Relaxed structures: Pnma PtSi(100) on Fm-3m MgO(100)

3 cells of PtSi(100) on 7 of MgO(100), with [011] along [01-3]; the film is strained by +0.2% and −4.7% in the plane and +2.4% along its normal. The learned potential PET-MAD placed the film on the substrate, for up to three pairs of terminations. DFT then relaxed up to 6 Å on each side of the interface, with the rest of the substrate held and the rest of the film rigid, and the same atoms of each slab alone.

The interface (63 Mg, 63 O, 30 Pt and 30 Si atoms), relaxed in r2SCAN+rVV10:
186
Lattice="2.9591 5.9181 0 -8.8772 2.9591 0 0 0 46.08" pbc="T T F"
O -1.482 1.479 6.971
Mg -5.921 2.959 6.987
Mg -2.962 2.959 6.987
Mg -0.003 2.959 6.987
O -7.4 4.438 6.971
O -4.441 4.438 6.971
O -1.482 4.438 6.971
O 1.477 4.438 6.971
Mg -5.921 5.918 6.987
Mg -2.962 5.918 6.987
Mg -0.003 5.918 6.987
Mg 2.956 5.918 6.987
O -4.441 7.397 6.971
O -1.482 7.397 6.971
Mg -1.482 1.479 9.075
O -5.921 2.958 9.094
O -2.962 2.958 9.094
O -0.003 2.958 9.094
Mg -7.4 4.439 9.075
Mg -4.441 4.439 9.075
Mg -1.482 4.439 9.075
Mg 1.477 4.439 9.075
O -5.921 5.918 9.094
O -2.962 5.918 9.094
O -0.003 5.918 9.094
O 2.956 5.918 9.094
Mg -4.441 7.397 9.075
Mg -1.482 7.397 9.075
O -1.481 1.479 11.187
Mg -5.92 2.959 11.169
Mg -2.961 2.959 11.169
Mg -0.002 2.959 11.169
O -7.399 4.438 11.187
O -4.44 4.438 11.187
O -1.481 4.438 11.187
O 1.478 4.438 11.187
Mg -5.92 5.918 11.169
Mg -2.961 5.918 11.169
Mg -0.002 5.918 11.169
Mg 2.957 5.918 11.169
O -4.44 7.397 11.187
O -1.481 7.397 11.187
O 0 0 13.27
Mg -4.439 1.48 13.27
Mg -1.479 1.48 13.27
O -5.918 2.959 13.27
O -2.959 2.959 13.27
O 0 2.959 13.27
Mg -7.398 4.439 13.27
Mg -4.439 4.439 13.27
Mg -1.479 4.439 13.27
Mg 1.48 4.439 13.27
O -5.918 5.918 13.27
O -2.959 5.918 13.27
O 0 5.918 13.27
Mg -4.439 7.398 13.27
Mg 0 0 15.362
O -4.439 1.48 15.362
O -1.479 1.48 15.362
Mg -5.918 2.959 15.362
Mg -2.959 2.959 15.362
Mg 0 2.959 15.362
O -7.398 4.439 15.362
O -4.439 4.439 15.362
O -1.479 4.439 15.362
O 1.48 4.439 15.362
Mg -5.918 5.918 15.362
Mg -2.959 5.918 15.362
Mg 0 5.918 15.362
O -4.439 7.398 15.362
O 0 0 17.454
Mg -4.439 1.48 17.454
Mg -1.479 1.48 17.454
O -5.918 2.959 17.454
O -2.959 2.959 17.454
O 0 2.959 17.454
Mg -7.398 4.439 17.454
Mg -4.439 4.439 17.454
Mg -1.479 4.439 17.454
Mg 1.48 4.439 17.454
O -5.918 5.918 17.454
O -2.959 5.918 17.454
O 0 5.918 17.454
Mg -4.439 7.398 17.454
O -4.44 1.481 19.537
Mg 0 0.002 19.561
O -1.47 1.477 19.555
Mg -5.922 2.964 19.551
Mg -2.954 2.955 19.553
Mg 0.002 2.955 19.56
O -7.396 4.44 19.558
O -4.443 4.445 19.556
O -1.473 4.433 19.552
O 1.479 4.438 19.559
Mg -5.917 5.92 19.56
Mg -2.963 5.921 19.555
Mg 0.004 5.919 19.551
O -4.447 7.401 19.554
Mg -4.444 1.491 21.596
O -2.969 2.925 21.628
Mg -7.4 4.441 21.648
Mg -1.497 4.427 21.639
Mg 1.482 4.44 21.64
O -2.943 5.951 21.638
O -0.001 0.002 21.688
Mg -1.464 1.476 21.68
O -5.922 2.969 21.66
O 0.045 2.952 21.705
Mg -4.415 4.437 21.656
O -5.957 5.925 21.701
O -0.001 5.915 21.652
Mg -4.446 7.407 21.663
O -1.49 4.459 23.614
O -1.493 1.429 23.694
O -4.417 4.39 23.651
Mg -0.073 5.95 23.696
O -4.442 7.429 23.658
Mg -5.915 2.933 23.754
Mg -5.726 5.927 23.832
O -4.429 1.52 23.942
Mg -0.154 2.916 23.91
Mg -2.885 3.039 23.867
Mg -3.013 5.841 23.895
O -7.274 4.489 24.047
Mg -8.869 2.966 24.059
O 1.361 4.438 24.064
Si -4.36 1.611 25.759
Si 0.981 4.645 25.781
Si -6.849 4.514 25.854
Pt -1.151 5.348 26.509
Pt -6.45 2.312 26.568
Pt 0.243 2.701 26.796
Pt -2.675 2.904 26.818
Pt -4.833 5.715 26.787
Pt 2.583 5.823 26.954
Si -4.746 3.573 27.683
Si 0.441 6.667 27.727
Si -6.644 6.631 27.894
Si -3.219 6.597 28.53
Si -1.219 3.729 28.652
Si -8.043 3.702 28.8
Pt -1.111 5.924 29.539
Pt -5.97 2.857 29.634
Pt -3.161 2.648 29.714
Pt 0.878 2.93 29.717
Pt -5.143 5.562 29.736
Pt 1.75 5.602 29.758
Si -3.018 4.821 30.63
Si -1.106 1.855 30.677
Si -5.002 7.726 30.668
Si -4.523 1.784 31.542
Si -6.495 4.743 31.542
Si 0.409 4.743 31.542
Pt -6.623 2.578 32.51
Pt 0.282 2.578 32.51
Pt -1.691 5.537 32.51
Pt -2.541 2.859 32.58
Pt -4.514 5.818 32.58
Pt 2.391 5.818 32.58
Si -4.642 3.653 33.546
Si -6.614 6.612 33.546
Si 0.29 6.612 33.546
Si -8.124 3.625 34.449
Si -1.22 3.625 34.449
Si -3.193 6.584 34.449
Pt -6.029 2.848 35.347
Pt 0.875 2.848 35.347
Pt -1.098 5.807 35.347
Pt -3.208 2.576 35.433
Pt -5.181 5.535 35.433
Pt 1.723 5.535 35.433
Si -1.104 1.792 36.478
Si -3.077 4.751 36.478
Si -5.049 7.71 36.478
Si -4.501 1.786 37.348
Si -6.474 4.745 37.348
Si 0.431 4.745 37.348
Pt -6.538 2.59 38.221
Pt 0.367 2.59 38.221
Pt -1.606 5.549 38.221
Pt -2.583 2.887 38.34
Pt -4.556 5.846 38.34
Pt 2.349 5.846 38.34
Si -4.651 3.677 39.199
Si -6.624 6.636 39.199
Si 0.281 6.635 39.199

The strained slab of Pnma PtSi(100) alone (30 Pt and 30 Si atoms), relaxed in r2SCAN+rVV10:
60
Lattice="2.9591 5.9181 0 -8.8772 2.9591 0 0 0 26.88" pbc="T T F"
Si -4.605 1.895 6.805
Si -6.6 4.83 6.826
Si 0.332 4.86 6.79
Pt 0.18 2.684 7.638
Pt -1.769 5.626 7.619
Pt -6.704 2.649 7.667
Pt -2.754 2.959 7.891
Pt -4.741 5.915 7.887
Pt 2.175 5.928 7.893
Si -4.798 3.744 8.71
Si -6.786 6.708 8.696
Si 0.115 6.698 8.697
Si -3.114 6.646 9.547
Si -8.047 3.69 9.562
Si -1.135 3.687 9.56
Pt -5.921 2.879 10.647
Pt 0.989 2.878 10.643
Pt -0.992 5.838 10.64
Pt -3.079 2.581 10.735
Pt -5.044 5.539 10.737
Pt 1.854 5.541 10.738
Si -0.997 1.82 11.607
Si -2.967 4.777 11.605
Si -4.942 7.736 11.605
Si -4.506 1.819 12.509
Si -6.479 4.778 12.509
Si 0.426 4.778 12.509
Pt -6.606 2.613 13.478
Pt 0.299 2.613 13.478
Pt -2.524 2.894 13.548
Pt -1.674 5.572 13.478
Pt -4.497 5.853 13.548
Pt 2.408 5.853 13.548
Si -4.625 3.688 14.514
Si -6.597 6.647 14.514
Si 0.307 6.647 14.514
Si -8.107 3.659 15.417
Si -1.203 3.659 15.417
Si -3.176 6.619 15.417
Pt -6.012 2.883 16.315
Pt 0.892 2.883 16.315
Pt -1.081 5.842 16.315
Pt -3.191 2.611 16.401
Pt -5.164 5.57 16.401
Pt 1.74 5.57 16.401
Si -1.087 1.827 17.446
Si -3.06 4.786 17.446
Si -5.032 7.745 17.446
Si -4.484 1.821 18.316
Si -6.457 4.78 18.316
Si 0.448 4.78 18.316
Pt -6.521 2.625 19.189
Pt 0.384 2.625 19.189
Pt -1.589 5.584 19.189
Pt -2.566 2.922 19.307
Pt -4.539 5.881 19.307
Pt 2.366 5.881 19.307
Si -4.634 3.712 20.167
Si -6.607 6.67 20.167
Si 0.298 6.67 20.167
